Relaxed structures from a DFT study of Ti on Ru's site at the prismatic ⟨a⟩ edge dislocation in Ru (P63/mmc)

They can include metastable forms and reference structures, such as a clean host or a free molecule. Learned potentials proposed many of the starting structures, and made any amorphous part.

The defect in the dipole's cell (Ru647Ti), relaxed in PBEsol with the first 430 atoms held:
648
Lattice="36.5623 0 0 1.2785 27.9945 0 0 0 8.4954" pbc="T T T"
Ru 24.765 1.202 0.001
Ru 27.54 1.221 0.001
Ru 21.99 1.262 0.001
Ru 30.333 1.317 0.001
Ru 19.19 1.385 0.001
Ru 33.139 1.44 0.001
Ru 16.396 1.511 0.001
Ru 13.59 1.647 0.001
Ru 35.95 1.571 0.001
Ru 10.767 1.772 0.001
Ru 26.142 3.534 0.001
Ru 20.654 3.629 0.001
Ru 23.401 3.554 0.001
Ru 28.887 3.576 0.001
Ru 17.89 3.741 0.001
Ru 31.65 3.666 0.001
Ru 34.426 3.784 0.001
Ru 0.657 3.914 0.001
Ru 15.121 3.865 0.001
Ru 12.313 3.998 0.001
Ru 3.474 4.056 0.001
Ru 9.509 4.143 0.001
Ru 6.395 4.243 0.001
Ru 22.066 5.915 0.001
Ru 24.777 5.869 0.001
Ru 27.488 5.876 0.001
Ru 30.207 5.932 0.001
Ru 19.352 6 0.001
Ru 32.933 6.026 0.001
Ru 16.627 6.112 0.001
Ru 35.669 6.143 0.001
Ru 13.882 6.231 0.001
Ru 1.887 6.271 0.001
Ru 4.671 6.44 0
Ru 8.126 6.424 0.002
Ru 11.076 6.373 0.001
Ru 23.445 8.224 0.001
Ru 26.122 8.202 0.002
Ru 28.802 8.229 0.001
Ru 20.774 8.295 0.001
Ru 31.477 8.304 0.001
Ru 18.115 8.397 0.001
Ru 34.137 8.417 0.001
Ru 15.479 8.521 0.001
Ru 36.764 8.554 0.001
Ru 2.775 8.739 0.001
Ru 12.884 8.674 0.001
Ru 5.314 8.927 0
Ru 10.343 8.872 0.001
Ru 7.816 8.973 0
Ru 24.787 10.545 0.002
Ru 27.44 10.544 0.001
Ru 22.142 10.601 0.001
Ru 30.089 10.6 0.002
Ru 19.509 10.702 0.001
Ru 32.725 10.705 0.001
Ru 16.89 10.828 0.001
Ru 35.343 10.842 0.001
Ru 1.378 11.002 0.001
Ru 14.286 10.968 0.001
Ru 11.699 11.111 0
Ru 23.478 12.915 0.002
Ru 26.106 12.871 0.002
Ru 28.738 12.902 0.002
Ru 20.863 13.015 0.002
Ru 31.356 13.002 0.001
Ru 18.256 13.143 0.001
Ru 33.964 13.14 0.001
Ru 15.657 13.281 0.001
Ru 24.801 15.219 0.002
Ru 27.408 15.195 0.002
Ru 22.201 15.318 0.001
Ru 30.01 15.296 0.002
Ru 32.605 15.429 0.001
Ru 19.609 15.453 0.001
Ru 17.01 15.596 0.001
Ru 26.113 17.502 0.002
Ru 23.556 17.621 0.002
Ru 28.656 17.57 0.002
Ru 31.23 17.734 0.002
Ru 20.979 17.776 0.001
Ru 18.384 17.911 0.001
Ru 24.909 19.923 0.001
Ru 22.401 20.035 0.002
Ru 27.337 19.977 0.003
Ru 29.827 19.96 0.001
Ru 19.825 20.2 0.001
Ru 32.367 20.16 0.001
Ru 17.189 20.329 0.001
Ru 24.338 22.386 0.001
Ru 27.632 22.355 0.001
Ru 30.596 22.431 0.001
Ru 21.509 22.469 0.001
Ru 18.721 22.591 0.001
Ru 26.011 24.479 0.002
Ru 28.972 24.601 0.001
Ru 23.066 24.681 0.001
Ru 20.261 24.809 0.001
Ru 31.834 24.757 0.001
Ru 17.467 24.945 0.001
Ru 24.633 26.893 0.001
Ru 27.444 26.863 0.001
Ru 21.782 27.03 0.001
Ru 30.282 26.962 0.001
Ru 33.114 27.098 0.001
Ru 18.981 27.157 0.001
Ru 16.175 27.292 0.001
Ru 26.152 0.435 2.125
Ru 23.372 0.461 2.125
Ru 28.958 0.516 2.125
Ru 20.559 0.578 2.125
Ru 31.766 0.639 2.125
Ru 17.763 0.703 2.125
Ru 14.957 0.839 2.125
Ru 34.579 0.771 2.125
Ru 12.157 0.965 2.125
Ru 22.014 2.82 2.125
Ru 24.768 2.768 2.125
Ru 27.522 2.782 2.125
Ru 19.245 2.928 2.125
Ru 30.288 2.863 2.125
Ru 16.472 3.05 2.125
Ru 33.07 2.978 2.125
Ru 35.86 3.106 2.125
Ru 2.108 3.243 2.125
Ru 13.678 3.187 2.125
Ru 10.872 3.315 2.124
Ru 4.968 3.399 2.125
Ru 7.934 3.515 2.124
Ru 23.413 5.112 2.125
Ru 26.134 5.093 2.125
Ru 28.861 5.13 2.125
Ru 20.689 5.183 2.125
Ru 31.595 5.213 2.125
Ru 17.957 5.288 2.125
Ru 34.339 5.323 2.125
Ru 0.541 5.446 2.125
Ru 15.217 5.404 2.125
Ru 12.43 5.527 2.125
Ru 3.346 5.568 2.125
Ru 6.318 5.638 2.125
Ru 9.603 5.611 2.124
Ru 24.779 7.427 2.125
Ru 27.469 7.432 2.125
Ru 22.092 7.472 2.125
Ru 30.161 7.484 2.125
Ru 19.414 7.556 2.125
Ru 32.845 7.577 2.125
Ru 16.748 7.666 2.125
Ru 35.508 7.695 2.125
Ru 1.57 7.84 2.125
Ru 14.112 7.795 2.125
Ru 4.108 8.04 2.125
Ru 6.596 8.019 2.122
Ru 11.534 7.96 2.124
Ru 9.025 8.075 2.125
Ru 23.453 9.779 2.125
Ru 26.115 9.755 2.125
Ru 28.778 9.782 2.125
Ru 20.803 9.855 2.125
Ru 31.433 9.858 2.125
Ru 18.169 9.961 2.125
Ru 34.069 9.974 2.125
Ru 15.552 10.085 2.125
Ru 36.681 10.11 2.125
Ru 12.957 10.219 2.124
Ru 2.706 10.267 2.124
Ru 10.38 10.374 2.124
Ru 24.786 12.099 2.125
Ru 27.429 12.095 2.126
Ru 22.152 12.162 2.125
Ru 30.068 12.155 2.125
Ru 19.533 12.269 2.125
Ru 32.691 12.267 2.125
Ru 16.926 12.399 2.125
Ru 35.298 12.409 2.125
Ru 14.328 12.541 2.125
Ru 26.103 14.41 2.126
Ru 28.726 14.444 2.126
Ru 23.483 14.462 2.125
Ru 20.877 14.573 2.125
Ru 31.336 14.554 2.125
Ru 18.28 14.714 2.125
Ru 33.936 14.703 2.125
Ru 15.679 14.852 2.125
Ru 27.396 16.73 2.126
Ru 24.816 16.764 2.125
Ru 29.973 16.85 2.126
Ru 22.238 16.884 2.125
Ru 19.65 17.027 2.125
Ru 32.559 16.998 2.125
Ru 17.046 17.167 2.125
Ru 26.119 19.024 2.126
Ru 23.592 19.123 2.125
Ru 28.622 19.073 2.126
Ru 21.052 19.321 2.125
Ru 31.161 19.262 2.125
Ru 18.457 19.474 2.125
Ru 22.864 21.622 2.125
Ru 25.816 21.575 2.124
Ru 29.276 21.558 2.126
Ru 32.054 21.729 2.125
Ru 20.056 21.765 2.125
Ru 17.312 21.883 2.125
Ru 27.551 23.753 2.124
Ru 24.431 23.853 2.125
Ru 30.466 23.945 2.125
Ru 21.627 23.997 2.125
Ru 18.818 24.131 2.125
Ru 26.044 26.086 2.125
Ru 23.173 26.223 2.125
Ru 28.871 26.155 2.125
Ru 20.35 26.348 2.125
Ru 31.738 26.294 2.125
Ru 17.544 26.485 2.125
Ru 24.765 1.202 4.249
Ru 27.54 1.221 4.249
Ru 21.99 1.262 4.249
Ru 30.333 1.317 4.249
Ru 19.19 1.385 4.249
Ru 33.139 1.44 4.249
Ru 16.396 1.511 4.249
Ru 13.59 1.647 4.249
Ru 35.95 1.571 4.249
Ru 10.767 1.772 4.249
Ru 26.142 3.534 4.249
Ru 20.654 3.629 4.249
Ru 23.401 3.554 4.249
Ru 28.887 3.576 4.249
Ru 17.89 3.741 4.249
Ru 31.65 3.666 4.249
Ru 34.426 3.784 4.249
Ru 0.657 3.914 4.249
Ru 15.121 3.864 4.249
Ru 12.313 3.998 4.249
Ru 3.474 4.056 4.248
Ru 9.509 4.143 4.249
Ru 6.395 4.243 4.249
Ru 22.066 5.915 4.249
Ru 24.777 5.869 4.249
Ru 27.488 5.876 4.249
Ru 30.207 5.932 4.249
Ru 19.352 6 4.249
Ru 32.933 6.026 4.249
Ru 16.627 6.112 4.249
Ru 35.669 6.143 4.249
Ru 13.882 6.231 4.248
Ru 1.887 6.271 4.248
Ru 4.671 6.439 4.248
Ru 8.126 6.424 4.25
Ru 11.076 6.373 4.249
Ru 23.445 8.224 4.249
Ru 26.122 8.202 4.249
Ru 28.802 8.229 4.249
Ru 20.774 8.295 4.249
Ru 31.477 8.304 4.249
Ru 18.115 8.397 4.249
Ru 34.137 8.417 4.249
Ru 15.479 8.521 4.249
Ru 36.764 8.554 4.249
Ru 2.775 8.739 4.248
Ru 12.884 8.674 4.248
Ru 5.314 8.927 4.248
Ru 10.343 8.872 4.249
Ru 7.816 8.973 4.247
Ru 24.787 10.545 4.249
Ru 27.44 10.544 4.249
Ru 22.142 10.601 4.249
Ru 30.089 10.6 4.249
Ru 19.509 10.702 4.249
Ru 32.725 10.705 4.249
Ru 16.89 10.828 4.249
Ru 35.343 10.842 4.249
Ru 1.378 11.002 4.248
Ru 14.286 10.968 4.249
Ru 11.699 11.111 4.248
Ru 23.478 12.915 4.249
Ru 26.106 12.871 4.249
Ru 28.738 12.902 4.249
Ru 20.863 13.015 4.249
Ru 31.356 13.002 4.249
Ru 18.256 13.143 4.249
Ru 33.964 13.14 4.249
Ru 15.657 13.281 4.249
Ru 24.801 15.219 4.25
Ru 27.408 15.195 4.249
Ru 22.201 15.318 4.249
Ru 30.01 15.296 4.249
Ru 32.605 15.429 4.249
Ru 19.609 15.453 4.249
Ru 17.01 15.596 4.249
Ru 26.113 17.502 4.25
Ru 23.556 17.621 4.249
Ru 28.656 17.57 4.25
Ru 31.23 17.734 4.249
Ru 20.979 17.776 4.249
Ru 18.384 17.911 4.249
Ru 24.909 19.923 4.249
Ru 22.401 20.035 4.249
Ru 29.827 19.96 4.249
Ru 19.825 20.2 4.249
Ru 32.367 20.16 4.249
Ru 17.189 20.329 4.249
Ru 24.338 22.386 4.249
Ru 27.632 22.355 4.248
Ru 30.596 22.431 4.249
Ru 21.509 22.469 4.249
Ru 18.721 22.591 4.249
Ru 26.011 24.479 4.25
Ru 28.972 24.601 4.249
Ru 23.066 24.681 4.249
Ru 20.261 24.809 4.249
Ru 31.834 24.757 4.249
Ru 17.467 24.945 4.249
Ru 24.633 26.893 4.249
Ru 27.444 26.863 4.249
Ru 21.782 27.03 4.249
Ru 30.282 26.962 4.249
Ru 33.114 27.098 4.249
Ru 18.981 27.157 4.249
Ru 16.175 27.292 4.249
Ru 27.337 19.977 4.251
Ru 26.152 0.435 6.373
Ru 23.372 0.461 6.373
Ru 28.958 0.516 6.373
Ru 20.559 0.578 6.373
Ru 31.766 0.639 6.373
Ru 17.763 0.703 6.373
Ru 14.957 0.839 6.372
Ru 34.579 0.771 6.373
Ru 12.157 0.965 6.373
Ru 22.014 2.82 6.373
Ru 24.768 2.768 6.373
Ru 27.522 2.782 6.373
Ru 19.245 2.928 6.373
Ru 30.288 2.863 6.373
Ru 16.472 3.05 6.373
Ru 33.07 2.978 6.373
Ru 35.86 3.106 6.372
Ru 2.108 3.243 6.372
Ru 13.678 3.187 6.373
Ru 10.872 3.315 6.372
Ru 4.968 3.399 6.372
Ru 7.934 3.515 6.372
Ru 23.413 5.112 6.373
Ru 26.134 5.093 6.373
Ru 28.861 5.13 6.373
Ru 20.689 5.183 6.373
Ru 31.595 5.213 6.373
Ru 17.957 5.288 6.373
Ru 34.339 5.323 6.372
Ru 0.541 5.446 6.372
Ru 15.217 5.404 6.373
Ru 12.43 5.527 6.373
Ru 3.346 5.568 6.373
Ru 6.318 5.638 6.373
Ru 9.602 5.611 6.372
Ru 24.779 7.427 6.373
Ru 27.469 7.432 6.373
Ru 22.092 7.472 6.373
Ru 30.161 7.484 6.373
Ru 19.414 7.556 6.373
Ru 32.845 7.577 6.372
Ru 16.748 7.666 6.373
Ru 35.508 7.695 6.373
Ru 1.57 7.84 6.373
Ru 14.112 7.795 6.372
Ru 4.108 8.04 6.372
Ru 6.596 8.019 6.37
Ru 11.534 7.96 6.372
Ru 9.025 8.075 6.372
Ru 23.453 9.779 6.373
Ru 26.115 9.755 6.373
Ru 28.778 9.782 6.373
Ru 20.803 9.855 6.373
Ru 31.433 9.858 6.373
Ru 18.169 9.961 6.373
Ru 34.069 9.974 6.373
Ru 15.552 10.085 6.372
Ru 36.681 10.11 6.372
Ru 12.957 10.219 6.372
Ru 2.706 10.267 6.372
Ru 10.38 10.374 6.372
Ru 24.786 12.099 6.373
Ru 27.429 12.095 6.373
Ru 22.152 12.162 6.373
Ru 30.068 12.155 6.373
Ru 19.533 12.269 6.373
Ru 32.691 12.267 6.373
Ru 16.926 12.399 6.372
Ru 35.298 12.409 6.372
Ru 14.328 12.541 6.372
Ru 26.103 14.41 6.373
Ru 28.726 14.444 6.373
Ru 23.483 14.462 6.373
Ru 20.877 14.573 6.373
Ru 31.336 14.554 6.373
Ru 18.28 14.714 6.372
Ru 33.936 14.703 6.373
Ru 15.679 14.852 6.372
Ru 27.396 16.73 6.373
Ru 24.816 16.764 6.373
Ru 29.973 16.85 6.373
Ru 22.238 16.884 6.373
Ru 19.65 17.027 6.373
Ru 32.559 16.998 6.373
Ru 17.046 17.167 6.372
Ru 26.119 19.024 6.374
Ru 23.592 19.123 6.373
Ru 28.622 19.073 6.373
Ru 21.052 19.321 6.373
Ru 31.161 19.262 6.373
Ru 18.457 19.474 6.373
Ru 22.864 21.622 6.372
Ru 25.816 21.575 6.371
Ru 29.276 21.558 6.373
Ru 32.054 21.729 6.372
Ru 20.056 21.765 6.373
Ru 17.312 21.883 6.372
Ru 27.551 23.753 6.372
Ru 24.431 23.853 6.372
Ru 30.466 23.945 6.373
Ru 21.627 23.997 6.372
Ru 18.818 24.131 6.372
Ru 26.044 26.086 6.373
Ru 23.173 26.223 6.373
Ru 28.871 26.155 6.373
Ru 20.35 26.348 6.372
Ru 31.738 26.294 6.373
Ru 17.544 26.485 6.372
Ru 2.202 1.706 0.001
Ru 5.069 1.845 0.001
Ru 7.899 1.91 0.001
Ru 3.964 11.149 0.001
Ru 9.12 11.231 0.001
Ru 6.54 11.266 0.001
Ru 36.562 13.295 0.001
Ru 2.599 13.445 0.001
Ru 13.059 13.421 0.001
Ru 10.454 13.533 0.001
Ru 5.21 13.552 0.001
Ru 7.834 13.585 0.001
Ru 35.199 15.589 0.001
Ru 1.244 15.731 0.002
Ru 14.404 15.725 0.001
Ru 3.866 15.838 0.002
Ru 11.785 15.832 0.001
Ru 6.507 15.901 0.002
Ru 9.152 15.892 0.002
Ru 33.816 17.889 0.001
Ru 15.769 18.034 0.001
Ru 36.429 18.024 0.002
Ru 2.502 18.138 0.002
Ru 13.133 18.14 0.002
Ru 5.162 18.202 0.002
Ru 7.818 18.228 0.003
Ru 10.484 18.214 0.002
Ru 34.99 20.303 0.002
Ru 1.087 20.422 0.002
Ru 14.524 20.438 0.002
Ru 3.767 20.522 0.003
Ru 11.849 20.523 0.002
Ru 6.467 20.564 0.003
Ru 9.166 20.578 0.002
Ru 33.398 22.553 0.002
Ru 15.982 22.707 0.001
Ru 36.16 22.677 0.002
Ru 2.343 22.784 0.003
Ru 13.251 22.812 0.002
Ru 5.06 22.869 0.003
Ru 7.819 22.906 0.002
Ru 10.525 22.882 0.002
Ru 34.64 24.894 0.002
Ru 37.43 25.021 0.002
Ru 3.646 25.138 0.002
Ru 14.695 25.067 0.002
Ru 6.416 25.215 0.003
Ru 9.174 25.231 0.002
Ru 11.926 25.175 0.002
Ru 35.923 27.229 0.002
Ru 2.172 27.361 0.002
Ru 13.38 27.417 0.001
Ru 4.982 27.482 0.002
Ru 10.568 27.535 0.001
Ru 7.786 27.561 0.002
Ru 0.826 0.902 2.126
Ru 3.659 1.038 2.124
Ru 6.496 1.136 2.125
Ru 9.308 1.101 2.126
Ru 5.28 10.429 2.124
Ru 7.823 10.494 2.124
Ru 1.331 12.57 2.125
Ru 3.926 12.704 2.124
Ru 11.735 12.677 2.125
Ru 6.529 12.801 2.125
Ru 9.135 12.777 2.124
Ru 36.532 14.857 2.125
Ru 2.577 14.993 2.126
Ru 13.074 14.979 2.124
Ru 5.197 15.093 2.125
Ru 7.831 15.123 2.125
Ru 10.46 15.077 2.125
Ru 35.154 17.155 2.125
Ru 1.21 17.292 2.126
Ru 14.429 17.292 2.124
Ru 3.845 17.394 2.125
Ru 9.151 17.447 2.124
Ru 11.795 17.393 2.126
Ru 6.496 17.459 2.129
Ru 33.734 19.445 2.126
Ru 15.822 19.598 2.125
Ru 36.359 19.581 2.126
Ru 2.455 19.692 2.125
Ru 13.166 19.698 2.126
Ru 5.129 19.764 2.109
Ru 7.82 19.79 2.107
Ru 10.495 19.77 2.125
Ru 34.832 21.855 2.125
Ru 1.003 21.972 2.126
Ru 14.586 21.994 2.125
Ru 3.736 22.061 2.129
Ru 6.449 22.129 2.107
Ru 9.154 22.122 2.129
Ru 11.874 22.08 2.126
Ru 33.283 24.086 2.125
Ru 36.073 24.215 2.126
Ru 2.287 24.333 2.126
Ru 16.049 24.254 2.125
Ru 5.047 24.425 2.125
Ru 10.539 24.443 2.126
Ru 13.286 24.366 2.126
Ru 7.799 24.467 2.125
Ru 34.552 26.429 2.125
Ru 14.749 26.61 2.125
Ru 37.363 26.558 2.125
Ru 3.604 26.685 2.126
Ru 11.949 26.733 2.125
Ru 6.399 26.777 2.127
Ru 9.175 26.797 2.126
Ru 2.204 1.706 4.249
Ru 5.069 1.844 4.249
Ru 7.897 1.909 4.249
Ru 3.964 11.15 4.248
Ru 9.12 11.232 4.248
Ru 6.541 11.267 4.248
Ru 36.562 13.297 4.249
Ru 2.601 13.447 4.249
Ru 13.059 13.422 4.249
Ru 5.21 13.55 4.249
Ru 10.452 13.535 4.249
Ru 7.835 13.583 4.249
Ru 35.199 15.589 4.249
Ru 1.243 15.728 4.249
Ru 14.404 15.725 4.249
Ru 3.867 15.843 4.25
Ru 11.787 15.83 4.249
Ru 6.507 15.901 4.249
Ru 9.152 15.897 4.249
Ru 33.817 17.888 4.249
Ru 15.768 18.033 4.249
Ru 36.427 18.022 4.25
Ru 2.502 18.139 4.25
Ru 13.136 18.138 4.249
Ru 7.822 18.224 4.25
Ru 10.484 18.216 4.25
Ru 34.993 20.303 4.25
Ru 14.521 20.438 4.249
Ru 11.845 20.521 4.25
Ti 6.469 20.573 4.25
Ru 33.4 22.553 4.249
Ru 15.981 22.707 4.249
Ru 36.156 22.677 4.25
Ru 13.254 22.812 4.25
Ru 34.642 24.894 4.249
Ru 37.426 25.023 4.25
Ru 14.694 25.067 4.249
Ru 9.169 25.23 4.25
Ru 11.928 25.177 4.25
Ru 35.924 27.228 4.249
Ru 2.175 27.358 4.25
Ru 13.379 27.417 4.249
Ru 4.981 27.485 4.25
Ru 10.566 27.532 4.249
Ru 7.787 27.565 4.25
Ru 5.156 18.198 4.25
Ru 1.091 20.42 4.25
Ru 3.761 20.518 4.251
Ru 9.173 20.575 4.251
Ru 2.343 22.785 4.25
Ru 5.059 22.876 4.251
Ru 7.821 22.914 4.251
Ru 10.524 22.883 4.25
Ru 3.651 25.137 4.25
Ru 6.416 25.213 4.25
Ru 0.826 0.901 6.372
Ru 3.659 1.038 6.374
Ru 6.496 1.135 6.374
Ru 9.308 1.101 6.372
Ru 5.28 10.429 6.372
Ru 7.823 10.494 6.372
Ru 1.331 12.57 6.372
Ru 3.926 12.704 6.373
Ru 11.735 12.678 6.372
Ru 6.529 12.801 6.372
Ru 9.135 12.777 6.373
Ru 36.533 14.857 6.374
Ru 2.577 14.993 6.373
Ru 13.074 14.979 6.373
Ru 5.197 15.093 6.373
Ru 7.831 15.123 6.373
Ru 10.459 15.077 6.373
Ru 35.154 17.155 6.374
Ru 1.21 17.292 6.373
Ru 14.429 17.292 6.373
Ru 3.845 17.394 6.375
Ru 9.151 17.446 6.374
Ru 11.796 17.393 6.373
Ru 6.496 17.458 6.371
Ru 33.734 19.445 6.373
Ru 15.822 19.598 6.372
Ru 36.359 19.58 6.374
Ru 2.456 19.692 6.375
Ru 13.166 19.698 6.373
Ru 5.129 19.763 6.394
Ru 7.82 19.789 6.393
Ru 10.496 19.77 6.375
Ru 34.832 21.855 6.374
Ru 1.003 21.972 6.374
Ru 14.586 21.994 6.374
Ru 3.736 22.06 6.372
Ru 6.449 22.127 6.394
Ru 9.154 22.122 6.372
Ru 11.874 22.08 6.373
Ru 33.283 24.086 6.373
Ru 36.073 24.215 6.374
Ru 2.287 24.333 6.374
Ru 16.049 24.254 6.373
Ru 5.048 24.425 6.376
Ru 10.539 24.443 6.374
Ru 13.286 24.366 6.373
Ru 7.799 24.466 6.376
Ru 34.552 26.429 6.373
Ru 14.749 26.61 6.373
Ru 37.363 26.558 6.374
Ru 3.604 26.684 6.374
Ru 11.949 26.733 6.374
Ru 6.399 26.777 6.373
Ru 9.175 26.797 6.373

The defect in the perfect supercell (Ru255Ti), relaxed in PBEsol with the first 38 atoms held:
256
Lattice="21.528 0 0 10.764 18.6438 0 0 0 8.4954" pbc="T T T"
Ru 10.762 1.553 0
Ru 10.762 6.214 0
Ru 9.417 8.544 0
Ru 12.108 8.544 0
Ru 16.144 10.874 0
Ru 26.908 10.874 0
Ru 20.181 13.205 0
Ru 22.872 13.205 0
Ru 21.526 15.535 0
Ru 10.766 3.108 2.124
Ru 10.766 7.769 2.124
Ru 6.729 10.1 2.124
Ru 14.802 10.1 2.124
Ru 18.839 12.43 2.124
Ru 21.53 12.43 2.124
Ru 24.221 12.43 2.124
Ru 20.184 14.761 2.124
Ru 22.875 14.761 2.124
Ru 21.53 17.091 2.124
Ru 10.762 1.553 4.248
Ru 10.762 6.214 4.248
Ru 9.417 8.544 4.248
Ru 12.108 8.544 4.248
Ru 16.144 10.874 4.248
Ru 26.908 10.874 4.248
Ru 20.181 13.205 4.248
Ru 22.872 13.205 4.248
Ru 21.526 15.535 4.248
Ru 10.766 3.108 6.372
Ru 10.766 7.769 6.372
Ru 6.729 10.1 6.372
Ru 14.802 10.1 6.372
Ru 18.839 12.43 6.372
Ru 21.53 12.43 6.372
Ru 24.221 12.43 6.372
Ru 20.184 14.761 6.372
Ru 22.875 14.761 6.372
Ru 21.53 17.091 6.372
Ru 2.706 1.56 0
Ru 5.38 1.55 0
Ru 8.07 1.553 0
Ru 13.453 1.552 0
Ru 16.144 1.55 0
Ru 4.036 3.884 0
Ru 6.729 3.884 0
Ru 9.416 3.883 0
Ru 12.108 3.883 0
Ru 14.795 3.884 0
Ru 17.489 3.883 0
Ru 20.167 3.893 0
Ru 22.887 3.894 0
Ru 5.383 6.216 0
Ru 8.071 6.214 0
Ru 13.453 6.213 0
Ru 16.141 6.215 0
Ru 18.836 6.216 -0.001
Ru 21.527 6.213 0
Ru 24.215 6.215 -0.001
Ru 6.725 8.544 0
Ru 14.799 8.544 0
Ru 17.49 8.543 0
Ru 20.181 8.547 0
Ru 22.872 8.547 0
Ru 25.562 8.543 0
Ru 8.071 10.875 0
Ru 10.762 10.874 0
Ru 13.453 10.875 0
Ru 18.836 10.874 0
Ru 21.526 10.875 0
Ru 24.216 10.873 0
Ru 9.415 13.201 0
Ru 12.108 13.202 0
Ru 14.798 13.206 0
Ru 17.489 13.205 0
Ru 25.563 13.205 0
Ru 28.253 13.205 0
Ru 10.761 15.535 0
Ru 13.455 15.535 -0.001
Ru 16.147 15.534 0
Ru 18.836 15.535 0
Ru 24.216 15.535 0
Ru 26.904 15.533 0
Ru 29.597 15.536 0
Ru 12.11 17.848 0
Ru 14.799 17.866 0
Ru 17.493 17.864 0
Ru 20.18 17.865 0
Ru 22.872 17.866 0
Ru 25.559 17.864 0
Ru 28.252 17.865 -0.001
Ru 1.354 0.776 2.141
Ru 4.043 0.778 2.125
Ru 6.733 0.778 2.124
Ru 9.42 0.779 2.124
Ru 12.112 0.778 2.124
Ru 14.798 0.777 2.124
Ru 17.489 0.777 2.125
Ru 20.178 0.774 2.141
Ru 2.689 3.106 2.121
Ru 5.386 3.109 2.124
Ru 8.075 3.109 2.124
Ru 13.457 3.108 2.124
Ru 16.146 3.108 2.124
Ru 18.845 3.105 2.121
Ru 21.532 3.115 2.141
Ru 4.04 5.44 2.124
Ru 6.73 5.439 2.124
Ru 9.421 5.439 2.124
Ru 12.111 5.439 2.124
Ru 14.802 5.439 2.124
Ru 17.493 5.44 2.123
Ru 20.183 5.442 2.125
Ru 22.878 5.443 2.125
Ru 5.384 7.769 2.124
Ru 8.075 7.77 2.124
Ru 13.457 7.769 2.124
Ru 16.148 7.769 2.124
Ru 18.838 7.772 2.124
Ru 21.53 7.77 2.123
Ru 24.223 7.772 2.124
Ru 9.421 10.1 2.124
Ru 12.111 10.1 2.124
Ru 17.493 10.099 2.124
Ru 20.185 10.101 2.124
Ru 22.875 10.101 2.125
Ru 25.567 10.099 2.124
Ru 8.075 12.43 2.124
Ru 10.765 12.43 2.124
Ru 13.457 12.43 2.124
Ru 16.147 12.43 2.124
Ru 26.912 12.431 2.124
Ru 9.42 14.759 2.124
Ru 12.112 14.76 2.123
Ru 14.804 14.758 2.124
Ru 17.495 14.76 2.124
Ru 25.565 14.76 2.124
Ru 28.255 14.757 2.124
Ru 10.766 17.099 2.121
Ru 13.459 17.088 2.125
Ru 16.149 17.091 2.123
Ru 18.84 17.09 2.125
Ru 24.219 17.09 2.124
Ru 26.911 17.091 2.123
Ru 29.6 17.088 2.125
Ru 2.699 1.563 4.247
Ru 5.385 1.554 4.247
Ru 8.073 1.552 4.248
Ru 13.451 1.552 4.247
Ru 16.14 1.553 4.247
Ru 18.826 1.561 4.246
Ru 21.526 1.553 4.247
Ru 4.035 3.883 4.248
Ru 6.727 3.884 4.248
Ru 9.418 3.883 4.248
Ru 12.107 3.883 4.248
Ru 14.797 3.884 4.247
Ru 17.489 3.883 4.247
Ru 20.168 3.886 4.247
Ru 22.886 3.886 4.247
Ru 5.381 6.214 4.248
Ru 8.072 6.214 4.248
Ru 13.452 6.214 4.248
Ru 16.143 6.214 4.247
Ru 18.833 6.216 4.247
Ru 21.526 6.215 4.247
Ru 24.22 6.217 4.247
Ru 6.726 8.544 4.248
Ru 14.798 8.544 4.248
Ru 17.489 8.545 4.248
Ru 20.181 8.544 4.248
Ru 22.871 8.544 4.248
Ru 25.564 8.546 4.248
Ru 8.071 10.874 4.248
Ru 10.762 10.874 4.248
Ru 13.453 10.874 4.248
Ru 18.835 10.875 4.248
Ru 21.526 10.875 4.248
Ru 24.217 10.875 4.248
Ru 9.416 13.204 4.247
Ru 12.107 13.204 4.247
Ru 14.8 13.204 4.248
Ru 17.49 13.204 4.248
Ru 25.562 13.204 4.248
Ru 28.252 13.203 4.247
Ru 10.762 15.535 4.247
Ru 13.454 15.532 4.247
Ru 16.145 15.536 4.248
Ru 18.836 15.535 4.248
Ru 24.216 15.535 4.248
Ru 26.907 15.535 4.247
Ru 29.597 15.531 4.247
Ru 12.104 17.853 4.247
Ru 14.8 17.865 4.247
Ru 17.49 17.865 4.248
Ru 20.181 17.866 4.248
Ru 22.87 17.866 4.248
Ru 25.562 17.865 4.247
Ru 28.252 17.865 4.247
Ru 30.947 17.854 4.247
Ru 1.355 0.774 6.353
Ru 4.043 0.778 6.369
Ru 6.733 0.778 6.372
Ru 9.42 0.778 6.372
Ru 12.112 0.778 6.372
Ru 14.799 0.778 6.372
Ru 17.489 0.777 6.369
Ru 20.178 0.774 6.355
Ru 2.688 3.105 6.374
Ru 5.386 3.109 6.372
Ru 8.075 3.109 6.371
Ru 13.457 3.108 6.371
Ru 16.146 3.108 6.371
Ru 18.845 3.105 6.373
Ru 21.53 3.116 6.353
Ru 4.04 5.44 6.372
Ru 6.731 5.439 6.372
Ru 9.421 5.439 6.372
Ru 12.111 5.439 6.372
Ru 14.802 5.439 6.372
Ru 17.492 5.44 6.371
Ru 20.183 5.442 6.37
Ru 22.878 5.443 6.369
Ru 5.384 7.769 6.371
Ru 8.075 7.769 6.372
Ru 13.457 7.769 6.372
Ru 16.148 7.769 6.372
Ru 18.838 7.773 6.371
Ru 21.53 7.77 6.372
Ru 24.223 7.773 6.372
Ru 9.421 10.1 6.372
Ru 12.111 10.1 6.372
Ru 17.493 10.099 6.372
Ru 20.185 10.101 6.371
Ru 22.875 10.101 6.371
Ru 25.566 10.099 6.372
Ru 8.075 12.43 6.371
Ru 10.766 12.43 6.372
Ru 13.457 12.43 6.372
Ru 16.147 12.43 6.372
Ru 26.913 12.431 6.372
Ru 9.42 14.759 6.371
Ru 12.112 14.759 6.371
Ru 14.805 14.758 6.371
Ru 17.495 14.76 6.371
Ru 25.565 14.76 6.371
Ru 28.255 14.758 6.372
Ru 10.766 17.098 6.373
Ru 13.459 17.088 6.37
Ru 16.149 17.091 6.372
Ru 18.84 17.09 6.371
Ru 24.22 17.09 6.371
Ru 26.91 17.09 6.372
Ru 29.6 17.088 6.37
Ru 18.816 1.559 8.494
Ti 21.524 1.551 8.494
Ru 30.94 17.846 8.494
